Relaxed surfaces of SiTc2W7 (P4/mmm)

Miller indices refer to the conventional cell with roughly a = 3.1 Å, c = 15.5 Å. A slab's termination, or an adsorbate's site, needn't be the most stable one. Unless it was free, the lattice is the bulk crystal's, which may come from another functional.

A (110) slab (5 Si, 10 Tc and 35 W atoms), relaxed in r2SCAN:
50
Lattice="4.4313 0 0 0 15.4482 0 0 0 23.6025" pbc="T T F"
Si 2.216 0 7.329
W 2.216 2.884 7.442
W 0 4.538 7.4
W 2.216 6.104 7.385
W 0 7.724 7.363
W 2.216 9.345 7.385
W 0 10.91 7.4
W 2.216 12.564 7.442
Tc 0 1.394 7.609
Tc 0 14.054 7.609
W 2.216 4.551 9.55
W 0 6.134 9.544
W 2.216 7.724 9.536
W 0 9.315 9.544
W 2.216 10.897 9.55
W 0 2.965 9.572
W 0 12.483 9.572
Si 0 0 9.709
Tc 2.216 1.441 9.656
Tc 2.216 14.007 9.656
Si 2.216 0 11.801
Tc 0 1.451 11.801
W 2.216 2.974 11.801
W 0 4.57 11.801
W 2.216 6.14 11.801
W 0 7.724 11.801
W 2.216 9.309 11.801
W 0 10.878 11.801
W 2.216 12.474 11.801
Tc 0 13.998 11.801
Si 0 0 13.894
Tc 2.216 1.441 13.947
Tc 2.216 14.007 13.947
W 0 2.965 14.031
W 0 12.483 14.031
W 2.216 4.551 14.053
W 0 6.134 14.058
W 2.216 7.724 14.067
W 0 9.315 14.058
W 2.216 10.897 14.053
Tc 0 1.394 15.993
Tc 0 14.054 15.993
W 2.216 2.884 16.161
W 0 4.538 16.203
W 2.216 6.104 16.218
W 0 7.724 16.239
W 2.216 9.345 16.218
W 0 10.91 16.203
W 2.216 12.564 16.161
Si 2.216 0 16.273

A (110) slab with Si2Tc18 beyond the crystal's formula (5 Si, 24 Tc and 21 W atoms), relaxed in r2SCAN:
50
Lattice="4.4313 0 0 0 15.4482 0 0 0 23.6025" pbc="T T F"
Si 2.216 0 7.372
Tc 2.216 2.893 7.53
Tc 0 4.622 7.477
Tc 2.216 6.093 7.474
Tc 0 7.724 7.47
Tc 2.216 9.355 7.474
Tc 0 10.826 7.477
Tc 2.216 12.555 7.53
Tc 0 1.416 7.63
Tc 0 14.032 7.63
W 2.216 4.564 9.534
W 0 6.138 9.544
W 2.216 7.724 9.52
W 0 9.31 9.544
W 2.216 10.884 9.534
W 0 2.974 9.558
W 0 12.474 9.558
Si 0 0 9.706
Tc 2.216 1.429 9.66
Tc 2.216 14.019 9.66
Si 2.216 0 11.801
Tc 0 1.45 11.801
W 2.216 2.968 11.801
W 0 4.567 11.801
W 2.216 6.135 11.801
W 0 7.724 11.801
W 2.216 9.313 11.801
W 0 10.882 11.801
W 2.216 12.481 11.801
Tc 0 13.998 11.801
Si 0 0 13.897
Tc 2.216 1.429 13.942
Tc 2.216 14.019 13.942
W 0 2.974 14.044
W 0 12.474 14.044
W 2.216 4.564 14.068
W 0 6.138 14.059
W 2.216 7.724 14.082
W 0 9.31 14.059
W 2.216 10.884 14.068
Tc 0 1.416 15.973
Tc 0 14.032 15.973
Tc 2.216 2.893 16.073
Tc 0 4.622 16.126
Tc 2.216 6.093 16.129
Tc 0 7.724 16.133
Tc 2.216 9.355 16.129
Tc 0 10.826 16.126
Tc 2.216 12.555 16.073
Si 2.216 0 16.23

A (110) slab with SiW9 beyond the crystal's formula (10 Si, 18 Tc and 72 W atoms), relaxed in r2SCAN:
100
Lattice="8.8625 0 0 0 15.4482 0 0 0 23.6025" pbc="T T F"
Si 2.24 -0.001 7.305
Si 6.622 -0.001 7.305
W 2.219 2.88 7.442
W 6.644 2.88 7.442
W 0 4.528 7.406
W 4.431 4.54 7.398
W 2.213 6.111 7.382
W 6.65 6.111 7.382
W 0 7.738 7.365
W 4.431 7.73 7.374
W 2.209 9.354 7.379
W 6.654 9.354 7.379
W 0 10.948 7.382
W 4.431 10.909 7.404
W 2.236 12.557 7.421
W 6.627 12.557 7.421
W 0 14.036 7.521
Tc 0 1.353 7.616
Tc 4.431 1.393 7.602
Tc 4.431 14.06 7.613
W 2.217 4.552 9.547
W 6.646 4.552 9.547
W 0 6.134 9.544
W 4.431 6.133 9.542
W 2.214 7.724 9.536
W 6.648 7.724 9.536
W 0 9.311 9.545
W 4.431 9.312 9.545
W 2.214 10.894 9.548
W 6.648 10.894 9.548
W 0 2.972 9.575
W 4.431 2.963 9.571
W 0 12.485 9.574
W 4.431 12.478 9.577
Si 0 0.002 9.732
Si 4.431 0.003 9.712
Tc 2.212 1.445 9.651
Tc 6.651 1.445 9.651
Tc 2.223 14.008 9.653
Tc 6.639 14.008 9.653
Si 2.221 0 11.801
Si 6.641 0 11.801
Tc 4.431 1.449 11.798
Tc 0 1.451 11.794
W 2.216 2.974 11.801
W 6.646 2.974 11.801
W 0 4.57 11.798
W 4.431 4.571 11.799
W 2.217 6.139 11.799
W 6.646 6.139 11.799
W 0 7.724 11.801
W 4.431 7.724 11.801
W 2.217 9.309 11.803
W 6.646 9.309 11.803
W 0 10.878 11.805
W 4.431 10.877 11.804
W 2.216 12.475 11.801
W 6.646 12.475 11.801
Tc 0 13.997 11.808
Tc 4.431 13.999 11.804
Tc 2.223 1.44 13.949
Tc 6.639 1.44 13.949
Si 0 15.446 13.871
Si 4.431 15.445 13.89
W 0 2.963 14.028
W 4.431 2.97 14.025
W 0 12.476 14.028
W 4.431 12.485 14.032
Tc 2.212 14.003 13.952
Tc 6.651 14.003 13.952
W 2.214 4.554 14.054
W 6.648 4.554 14.054
W 0 6.137 14.057
W 4.431 6.136 14.058
W 2.214 7.724 14.066
W 6.648 7.724 14.066
W 0 9.314 14.058
W 4.431 9.315 14.061
W 2.217 10.896 14.056
W 6.646 10.896 14.056
Tc 4.431 1.388 15.99
Tc 0 14.095 15.987
Tc 4.431 14.055 16.001
W 0 1.412 16.081
W 2.236 2.892 16.182
W 6.627 2.892 16.182
W 0 4.5 16.221
W 4.431 4.539 16.198
W 2.209 6.094 16.224
W 6.654 6.094 16.224
W 0 7.71 16.238
W 4.431 7.718 16.229
W 2.213 9.338 16.221
W 6.65 9.338 16.221
W 0 10.92 16.197
W 4.431 10.908 16.204
W 2.219 12.568 16.161
W 6.644 12.568 16.161
Si 2.24 0.001 16.298
Si 6.622 0.001 16.298

A (110) slab with Si3W7 beyond the crystal's formula (12 Si, 18 Tc and 70 W atoms), relaxed in r2SCAN:
100
Lattice="8.8625 0 0 0 15.4482 0 0 0 23.6025" pbc="T T F"
Si 0 13.9 7.287
Si 2.266 0.017 7.369
Si 6.597 0.017 7.369
W 2.228 2.894 7.436
W 6.634 2.894 7.436
W 0 4.513 7.393
W 4.431 4.552 7.38
W 2.208 6.111 7.38
W 6.655 6.111 7.38
W 0 7.753 7.362
W 4.431 7.758 7.372
W 2.216 9.353 7.384
W 6.647 9.353 7.384
W 4.431 10.933 7.401
W 0 11.014 7.386
W 2.263 12.574 7.473
W 6.6 12.574 7.473
Tc 0 1.188 7.612
Tc 4.431 1.418 7.583
Tc 4.431 14.092 7.653
W 0 2.941 9.548
W 2.213 4.55 9.541
W 6.649 4.55 9.541
W 0 6.133 9.53
W 4.431 6.134 9.534
W 2.212 7.731 9.534
W 6.651 7.731 9.534
W 0 9.327 9.539
W 4.431 9.313 9.549
Tc 2.205 1.426 9.639
Tc 6.658 1.426 9.639
W 4.431 2.961 9.561
W 2.218 10.902 9.556
W 6.645 10.902 9.556
W 4.431 12.449 9.608
W 0 12.509 9.585
Si 4.431 0.018 9.724
Tc 2.246 14.014 9.695
Tc 6.617 14.014 9.695
Si 0 15.413 9.708
Si 2.203 0 11.801
Si 6.659 0 11.801
Tc 0 1.442 11.779
Tc 4.431 1.451 11.793
W 2.218 2.976 11.78
W 6.644 2.976 11.78
W 0 4.559 11.798
W 4.431 4.578 11.787
W 2.212 6.138 11.794
W 6.651 6.138 11.794
W 0 7.724 11.801
W 4.431 7.724 11.801
W 2.212 9.311 11.808
W 6.651 9.311 11.808
W 0 10.889 11.805
W 4.431 10.87 11.816
W 2.218 12.472 11.823
W 6.644 12.472 11.823
Tc 0 14.006 11.823
Tc 4.431 13.998 11.81
Si 0 0.036 13.894
Tc 2.246 1.434 13.908
Tc 6.617 1.434 13.908
Si 4.431 15.43 13.879
W 0 2.939 14.017
W 4.431 2.999 13.995
W 2.218 4.546 14.046
W 6.645 4.546 14.046
W 4.431 12.488 14.042
Tc 2.205 14.023 13.963
Tc 6.658 14.023 13.963
W 0 6.121 14.063
W 4.431 6.135 14.054
W 2.212 7.717 14.069
W 6.651 7.717 14.069
W 0 9.315 14.073
W 4.431 9.315 14.068
W 2.213 10.899 14.062
W 6.649 10.899 14.062
W 0 12.507 14.054
Tc 4.431 1.356 15.95
Tc 4.431 14.03 16.019
Tc 0 14.261 15.99
W 2.263 2.874 16.13
W 6.6 2.874 16.13
W 0 4.434 16.217
W 4.431 4.515 16.201
W 2.216 6.095 16.218
W 6.647 6.095 16.218
W 0 7.696 16.241
W 4.431 7.69 16.231
W 2.208 9.337 16.223
W 6.655 9.337 16.223
W 0 10.935 16.209
W 4.431 10.896 16.222
W 2.228 12.555 16.167
W 6.634 12.555 16.167
Si 2.266 15.431 16.233
Si 6.597 15.431 16.233
Si 0 1.548 16.316

A (110) slab with Tc4W16 beyond the crystal's formula (8 Si, 20 Tc and 72 W atoms), relaxed in r2SCAN:
100
Lattice="4.4313 0 0 0 30.8963 0 0 0 23.6025" pbc="T T F"
Si 2.216 15.448 7.307
W 2.216 3.029 7.424
W 0 4.594 7.388
W 2.216 6.173 7.389
W 0 7.75 7.355
W 2.216 9.382 7.379
W 0 10.93 7.396
W 2.216 12.583 7.434
W 2.216 18.313 7.434
W 0 19.966 7.396
W 2.216 21.514 7.379
W 0 23.146 7.355
W 2.216 24.724 7.389
W 0 26.302 7.388
W 2.216 27.868 7.424
W 2.216 0 7.514
Tc 0 1.482 7.545
Tc 0 29.414 7.545
Tc 0 14.06 7.599
Tc 0 16.836 7.599
W 2.216 7.762 9.54
W 0 9.343 9.543
W 2.216 10.919 9.549
W 2.216 19.977 9.549
W 0 21.553 9.543
W 2.216 23.134 9.54
Si 0 0 9.614
Tc 2.216 1.468 9.646
W 0 3.001 9.575
W 2.216 4.591 9.565
W 0 6.169 9.55
W 0 12.499 9.569
W 0 18.397 9.569
W 0 24.727 9.55
W 2.216 26.305 9.565
W 0 27.895 9.575
Tc 2.216 29.428 9.646
Tc 2.216 14.017 9.65
Si 0 15.448 9.705
Tc 2.216 16.879 9.65
Si 2.216 0 11.801
Tc 0 1.449 11.801
W 2.216 3.016 11.801
W 0 4.597 11.801
W 2.216 6.178 11.801
W 0 7.754 11.801
W 2.216 9.337 11.801
W 0 10.899 11.801
W 2.216 12.492 11.801
Tc 0 14.005 11.801
Si 2.216 15.448 11.801
Tc 0 16.891 11.801
W 2.216 18.405 11.801
W 0 19.998 11.801
W 2.216 21.56 11.801
W 0 23.143 11.801
W 2.216 24.718 11.801
W 0 26.3 11.801
W 2.216 27.881 11.801
Tc 0 29.448 11.801
Si 0 15.448 13.898
Si 0 0 13.989
Tc 2.216 1.468 13.956
W 0 3.001 14.027
W 2.216 4.591 14.037
W 0 12.499 14.034
Tc 2.216 14.017 13.952
Tc 2.216 16.879 13.952
W 0 18.397 14.034
W 2.216 26.305 14.037
W 0 27.895 14.027
Tc 2.216 29.428 13.956
W 0 6.169 14.052
W 2.216 7.762 14.063
W 0 9.343 14.06
W 2.216 10.919 14.053
W 2.216 19.977 14.053
W 0 21.553 14.06
W 2.216 23.134 14.063
W 0 24.727 14.052
Tc 0 14.06 16.004
Tc 0 16.836 16.004
W 2.216 0 16.088
Tc 0 1.482 16.058
Tc 0 29.414 16.058
W 2.216 3.029 16.179
W 0 4.594 16.214
W 2.216 6.173 16.214
W 0 7.75 16.247
W 2.216 9.382 16.224
W 0 10.93 16.206
W 2.216 12.583 16.168
W 2.216 18.313 16.168
W 0 19.966 16.206
W 2.216 21.514 16.224
W 0 23.146 16.247
W 2.216 24.724 16.214
W 0 26.302 16.214
W 2.216 27.868 16.179
Si 2.216 15.448 16.296

A (110) slab with Tc6W14 beyond the crystal's formula (8 Si, 22 Tc and 70 W atoms), relaxed in r2SCAN:
100
Lattice="4.4313 0 0 0 30.8963 0 0 0 23.6025" pbc="T T F"
Si 2.216 15.448 7.319
W 2.216 2.984 7.437
W 0 4.561 7.395
W 2.216 6.153 7.39
W 0 7.738 7.361
W 2.216 9.37 7.38
W 0 10.917 7.397
W 2.216 12.575 7.44
W 2.216 18.322 7.44
W 0 19.979 7.397
W 2.216 21.527 7.38
W 0 23.159 7.361
W 2.216 24.743 7.39
W 0 26.335 7.395
W 2.216 27.913 7.437
Tc 2.216 0 7.467
Tc 0 1.451 7.546
Tc 0 29.445 7.546
Tc 0 14.053 7.604
Tc 0 16.843 7.604
W 0 6.15 9.548
W 2.216 7.742 9.541
W 0 9.33 9.543
W 0 21.567 9.543
W 2.216 23.154 9.541
W 0 24.746 9.548
Si 0 0 9.636
Tc 2.216 1.448 9.643
W 0 2.974 9.566
W 2.216 4.568 9.566
W 2.216 10.907 9.55
W 0 12.492 9.57
W 0 18.405 9.57
W 2.216 19.99 9.55
W 2.216 26.328 9.566
W 0 27.923 9.566
Tc 2.216 29.449 9.643
Tc 2.216 14.013 9.653
Si 0 15.448 9.704
Tc 2.216 16.884 9.653
Si 2.216 0 11.801
Tc 0 1.448 11.801
W 2.216 2.993 11.801
W 0 4.582 11.801
W 2.216 6.163 11.801
W 0 7.738 11.801
W 2.216 9.324 11.801
W 0 10.887 11.801
W 2.216 12.484 11.801
Tc 0 14.001 11.801
Si 2.216 15.448 11.801
Tc 0 16.895 11.801
W 2.216 18.412 11.801
W 0 20.01 11.801
W 2.216 21.573 11.801
W 0 23.158 11.801
W 2.216 24.733 11.801
W 0 26.315 11.801
W 2.216 27.904 11.801
Tc 0 29.448 11.801
Tc 2.216 14.013 13.949
Si 0 15.448 13.898
Tc 2.216 16.884 13.949
Si 0 0 13.967
Tc 2.216 1.448 13.959
W 0 2.974 14.037
W 2.216 4.568 14.036
W 0 12.492 14.032
W 0 18.405 14.032
W 2.216 26.328 14.036
W 0 27.923 14.037
Tc 2.216 29.449 13.959
W 0 6.15 14.054
W 2.216 7.742 14.062
W 0 9.33 14.06
W 2.216 10.907 14.052
W 2.216 19.99 14.052
W 0 21.567 14.06
W 2.216 23.154 14.062
W 0 24.746 14.054
Tc 0 14.053 15.998
Tc 0 16.843 15.998
Tc 2.216 0 16.135
Tc 0 1.451 16.057
Tc 0 29.445 16.057
W 2.216 2.984 16.166
W 0 4.561 16.208
W 2.216 6.153 16.212
W 0 7.738 16.242
W 2.216 9.37 16.222
W 0 10.917 16.206
W 2.216 12.575 16.163
W 2.216 18.322 16.163
W 0 19.979 16.206
W 2.216 21.527 16.222
W 0 23.159 16.242
W 2.216 24.743 16.212
W 0 26.335 16.208
W 2.216 27.913 16.166
Si 2.216 15.448 16.284

A (110) slab with Si16Tc4 beyond the crystal's formula (19 Si, 10 Tc and 21 W atoms), relaxed in r2SCAN:
50
Lattice="4.4313 0 0 0 15.4482 0 0 0 23.6025" pbc="T T F"
Si 2.216 0 7.466
Si 0 4.352 7.453
Si 2.216 6.078 7.474
Si 0 7.724 7.481
Si 2.216 9.37 7.474
Si 0 11.096 7.453
Tc 0 1.44 7.605
Tc 0 14.009 7.605
Si 2.216 2.674 7.682
Si 2.216 12.774 7.682
W 2.216 4.524 9.546
W 0 6.103 9.54
W 0 9.345 9.54
W 2.216 10.924 9.546
W 0 2.944 9.629
W 2.216 7.724 9.554
W 0 12.504 9.629
Si 0 0 9.652
Tc 2.216 1.406 9.732
Tc 2.216 14.042 9.732
Si 2.216 0 11.801
Tc 0 1.458 11.801
W 2.216 2.989 11.801
W 0 4.588 11.801
W 2.216 6.151 11.801
W 0 7.724 11.801
W 2.216 9.297 11.801
W 0 10.86 11.801
W 2.216 12.459 11.801
Tc 0 13.99 11.801
Tc 2.216 1.406 13.87
Tc 2.216 14.042 13.87
Si 0 0 13.95
W 0 2.944 13.973
W 2.216 7.724 14.048
W 0 12.504 13.973
W 2.216 4.524 14.057
W 0 6.103 14.063
W 0 9.345 14.063
W 2.216 10.924 14.057
Si 2.216 2.674 15.92
Si 2.216 12.774 15.92
Tc 0 1.44 15.998
Tc 0 14.009 15.998
Si 2.216 0 16.136
Si 0 4.352 16.15
Si 2.216 6.078 16.128
Si 0 7.724 16.122
Si 2.216 9.37 16.128
Si 0 11.096 16.15

A (110) slab with SiW9 beyond the crystal's formula (5 Si, 8 Tc and 37 W atoms), relaxed in r2SCAN:
50
Lattice="4.4313 0 0 0 15.4482 0 0 0 23.6025" pbc="T T F"
Si 2.216 0.004 7.281
W 2.216 2.877 7.443
W 0 4.535 7.403
W 2.216 6.114 7.38
W 0 7.741 7.373
W 2.216 9.358 7.375
W 0 10.94 7.383
W 2.216 12.541 7.405
W 0 14.042 7.531
Tc 0 1.357 7.609
W 2.216 4.553 9.546
W 0 6.132 9.543
W 2.216 7.723 9.538
W 0 9.309 9.545
W 2.216 10.891 9.547
Tc 2.216 1.451 9.648
W 0 2.969 9.575
W 0 12.479 9.581
Si 0 0.003 9.735
Tc 2.216 14.009 9.655
Si 2.216 0 11.801
Tc 0 1.451 11.793
W 2.216 2.975 11.803
W 0 4.571 11.796
W 2.216 6.139 11.798
W 0 7.724 11.801
W 2.216 9.309 11.805
W 0 10.877 11.807
W 2.216 12.473 11.8
Tc 0 13.997 11.809
Tc 2.216 1.439 13.947
Si 0 15.445 13.868
W 0 2.969 14.022
W 0 12.479 14.028
Tc 2.216 13.997 13.954
W 2.216 4.558 14.055
W 0 6.139 14.057
W 2.216 7.725 14.065
W 0 9.316 14.06
W 2.216 10.895 14.057
Tc 0 14.091 15.994
W 0 1.407 16.071
W 2.216 2.907 16.198
W 0 4.508 16.219
W 2.216 6.09 16.227
W 0 7.707 16.229
W 2.216 9.334 16.222
W 0 10.914 16.199
W 2.216 12.571 16.16
Si 2.216 15.444 16.322

A (110) slab with Tc4W14 beyond the crystal's formula (8 Si, 20 Tc and 70 W atoms), relaxed in r2SCAN:
98
Lattice="4.4313 0 0 0 30.8963 0 0 0 23.6025" pbc="T T F"
Si 2.216 15.448 7.32
W 0 4.601 7.389
W 2.216 6.138 7.392
W 0 7.749 7.359
W 2.216 9.354 7.383
W 0 10.919 7.398
W 2.216 12.568 7.438
W 2.216 18.328 7.438
W 0 19.977 7.398
W 2.216 21.542 7.383
W 0 23.147 7.359
W 2.216 24.759 7.392
W 0 26.295 7.389
W 2.216 2.956 7.507
W 2.216 27.941 7.507
Tc 0 1.494 7.591
Tc 0 14.054 7.604
Tc 0 16.842 7.604
Tc 0 29.402 7.591
W 0 6.147 9.548
W 2.216 7.74 9.541
W 0 9.326 9.545
W 0 21.57 9.545
W 2.216 23.156 9.541
W 0 24.75 9.548
Si 0 0 9.631
W 0 2.946 9.567
W 2.216 4.568 9.556
W 2.216 10.906 9.551
W 0 12.492 9.571
W 0 18.404 9.571
W 2.216 19.99 9.551
W 2.216 26.329 9.556
W 0 27.95 9.567
Tc 2.216 1.446 9.674
Tc 2.216 14.012 9.654
Si 0 15.448 9.704
Tc 2.216 16.884 9.654
Tc 2.216 29.451 9.674
Si 2.216 0 11.801
Tc 0 1.448 11.801
W 2.216 2.953 11.801
W 0 4.58 11.801
W 2.216 6.151 11.801
W 0 7.74 11.801
W 2.216 9.32 11.801
W 0 10.888 11.801
W 2.216 12.481 11.801
Tc 0 14.001 11.801
Si 2.216 15.448 11.801
Tc 0 16.896 11.801
W 2.216 18.415 11.801
W 0 20.009 11.801
W 2.216 21.577 11.801
W 0 23.156 11.801
W 2.216 24.745 11.801
W 0 26.316 11.801
W 2.216 27.943 11.801
Tc 0 29.449 11.801
Tc 2.216 1.446 13.929
Tc 2.216 14.012 13.949
Si 0 15.448 13.899
Tc 2.216 16.884 13.949
Tc 2.216 29.451 13.929
Si 0 0 13.971
W 0 2.946 14.036
W 2.216 4.568 14.046
W 0 12.492 14.032
W 0 18.404 14.032
W 2.216 26.329 14.046
W 0 27.95 14.036
W 0 6.147 14.054
W 2.216 7.74 14.061
W 0 9.326 14.057
W 2.216 10.906 14.051
W 2.216 19.99 14.051
W 0 21.57 14.057
W 2.216 23.156 14.061
W 0 24.75 14.054
Tc 0 1.494 16.012
Tc 0 14.054 15.998
Tc 0 16.842 15.998
Tc 0 29.402 16.012
W 2.216 2.956 16.095
W 2.216 27.941 16.095
W 0 4.601 16.213
W 2.216 6.138 16.211
W 0 7.749 16.243
W 2.216 9.354 16.22
W 0 10.919 16.204
W 2.216 12.568 16.165
W 2.216 18.328 16.165
W 0 19.977 16.204
W 2.216 21.542 16.22
W 0 23.147 16.243
W 2.216 24.759 16.211
W 0 26.295 16.213
Si 2.216 15.448 16.283

A (110) slab with W10 beyond the crystal's formula (10 Si, 20 Tc and 80 W atoms), relaxed in r2SCAN:
110
Lattice="4.4313 0 0 0 30.8963 0 0 0 25.8181" pbc="T T F"
Si 2.216 15.422 7.325
W 2.216 6.229 7.438
W 0 7.747 7.382
W 2.216 9.382 7.415
W 0 10.905 7.423
W 2.216 18.264 7.444
W 0 19.916 7.372
W 2.216 21.417 7.355
W 0 23.043 7.373
W 2.216 24.531 7.43
W 2.216 3.184 7.545
W 0 4.647 7.459
W 2.216 12.573 7.474
Tc 0 14.042 7.63
Tc 0 16.83 7.605
W 0 24.861 9.416
W 0 2.863 9.526
W 2.216 19.964 9.535
W 0 21.566 9.515
W 2.216 23.155 9.491
W 2.216 26.366 9.499
Si 0 0.019 9.555
W 2.216 4.572 9.592
W 0 6.138 9.593
W 2.216 7.748 9.58
W 0 9.317 9.586
W 2.216 10.906 9.583
W 0 12.486 9.605
W 0 18.384 9.58
W 0 28.014 9.617
Tc 2.216 1.458 9.71
Tc 2.216 14.013 9.689
Si 0 15.434 9.722
Tc 2.216 16.853 9.679
Tc 2.216 29.528 9.799
W 0 23.211 11.721
W 2.216 24.804 11.697
W 0 26.374 11.716
Tc 0 1.424 11.849
W 2.216 2.942 11.807
W 0 4.537 11.808
W 0 7.718 11.848
W 2.216 9.308 11.834
W 0 10.875 11.826
W 2.216 12.47 11.824
Tc 0 13.997 11.833
Tc 0 16.887 11.821
W 2.216 18.417 11.791
W 0 20.019 11.78
W 2.216 21.595 11.773
W 2.216 27.949 11.771
Tc 0 29.444 11.821
W 2.216 6.135 11.868
Si 2.216 15.443 11.872
Si 2.216 30.888 11.865
Si 0 15.453 13.946
Si 0 0.009 13.953
Tc 2.216 1.452 13.997
W 0 2.947 14.047
W 0 9.301 14.045
W 2.216 10.877 14.038
W 0 12.48 14.027
Tc 2.216 14.01 13.998
Tc 2.216 16.9 13.985
W 0 18.426 13.994
W 2.216 20.021 13.992
W 0 21.588 13.984
W 2.216 23.178 13.97
W 0 24.761 13.951
W 2.216 26.359 14.011
W 0 27.954 14.011
Tc 2.216 29.472 13.97
W 2.216 4.523 14.102
W 0 6.093 14.121
W 2.216 7.685 14.097
Tc 0 1.368 16.019
Tc 0 14.044 16.139
Si 2.216 15.462 16.096
Tc 0 16.884 16.129
Tc 0 29.439 16.108
W 2.216 2.882 16.201
W 2.216 12.512 16.238
W 2.216 18.411 16.213
W 0 19.991 16.235
W 2.216 21.58 16.232
W 0 23.148 16.238
W 2.216 24.758 16.226
W 0 26.325 16.227
W 0 4.53 16.319
W 0 7.742 16.327
W 2.216 9.33 16.303
W 0 10.932 16.283
W 2.216 28.033 16.292
Si 2.216 30.877 16.264
W 2.216 6.036 16.402
Tc 2.216 14.066 18.213
Tc 2.216 16.854 18.188
W 0 18.323 18.344
W 0 27.713 18.273
W 0 6.365 18.388
W 2.216 7.853 18.445
W 2.216 10.98 18.446
W 0 12.632 18.374
W 2.216 19.991 18.395
W 0 21.514 18.403
W 2.216 23.149 18.436
W 0 24.667 18.38
W 2.216 26.249 18.36
W 0 9.479 18.463
Si 0 15.474 18.494

A (110) slab with Si3W27 beyond the crystal's formula (10 Si, 14 Tc and 76 W atoms), relaxed in r2SCAN:
100
Lattice="8.8625 0 0 0 15.4482 0 0 0 23.6025" pbc="T T F"
Si 2.228 0.003 7.254
Si 6.635 0.003 7.254
W 2.244 2.888 7.422
W 6.618 2.888 7.422
W 0 4.496 7.39
W 4.431 4.543 7.407
W 2.209 6.104 7.376
W 6.653 6.104 7.376
W 0 7.727 7.375
W 4.431 7.733 7.379
W 2.212 9.351 7.374
W 6.65 9.351 7.374
W 0 10.947 7.392
W 4.431 10.932 7.383
W 2.221 12.541 7.405
W 6.641 12.541 7.405
W 0 1.401 7.518
W 4.431 14.04 7.521
W 0 14.059 7.537
Tc 4.431 1.352 7.612
W 2.216 4.556 9.547
W 6.647 4.556 9.547
W 0 6.134 9.543
W 4.431 6.135 9.544
W 2.215 7.723 9.538
W 6.648 7.723 9.538
W 0 9.308 9.546
W 4.431 9.31 9.544
W 2.217 10.889 9.546
W 6.646 10.889 9.546
Tc 2.222 1.45 9.646
Tc 6.641 1.45 9.646
W 0 2.966 9.579
W 4.431 2.973 9.582
W 0 12.473 9.584
W 4.431 12.485 9.58
Si 0 0.003 9.738
Si 4.431 0.001 9.736
Tc 2.208 14.004 9.65
Tc 6.654 14.004 9.65
Si 2.22 0 11.801
Si 6.643 0 11.801
Tc 0 1.449 11.8
Tc 4.431 1.449 11.796
W 2.216 2.973 11.803
W 6.646 2.973 11.803
W 0 4.571 11.799
W 4.431 4.57 11.799
W 2.217 6.138 11.799
W 6.646 6.138 11.799
W 0 7.724 11.801
W 4.431 7.724 11.801
W 2.217 9.31 11.803
W 6.646 9.31 11.803
W 0 10.877 11.803
W 4.431 10.878 11.803
W 2.216 12.475 11.8
W 6.646 12.475 11.8
Tc 0 13.999 11.803
Tc 4.431 13.999 11.807
Si 4.431 -0.001 13.866
Si 0 15.445 13.865
Tc 2.208 1.445 13.952
Tc 6.654 1.445 13.952
W 0 2.976 14.018
W 4.431 2.964 14.023
W 0 12.482 14.024
W 4.431 12.475 14.021
Tc 2.222 13.998 13.956
Tc 6.641 13.998 13.956
W 2.217 4.559 14.057
W 6.646 4.559 14.057
W 0 6.14 14.057
W 4.431 6.138 14.058
W 2.215 7.725 14.065
W 6.648 7.725 14.065
W 0 9.314 14.059
W 4.431 9.313 14.058
W 2.216 10.892 14.055
W 6.647 10.892 14.055
Tc 4.431 14.096 15.99
W 0 1.389 16.066
W 4.431 1.408 16.081
W 0 14.048 16.085
W 2.221 2.907 16.198
W 6.641 2.907 16.198
W 0 4.502 16.211
W 4.431 4.516 16.219
W 2.212 6.097 16.228
W 6.65 6.097 16.228
W 0 7.721 16.228
W 4.431 7.715 16.223
W 2.209 9.344 16.226
W 6.653 9.344 16.226
W 4.431 10.905 16.195
W 0 10.952 16.213
W 2.244 12.561 16.181
W 6.618 12.561 16.181
Si 2.228 15.445 16.349
Si 6.635 15.445 16.349
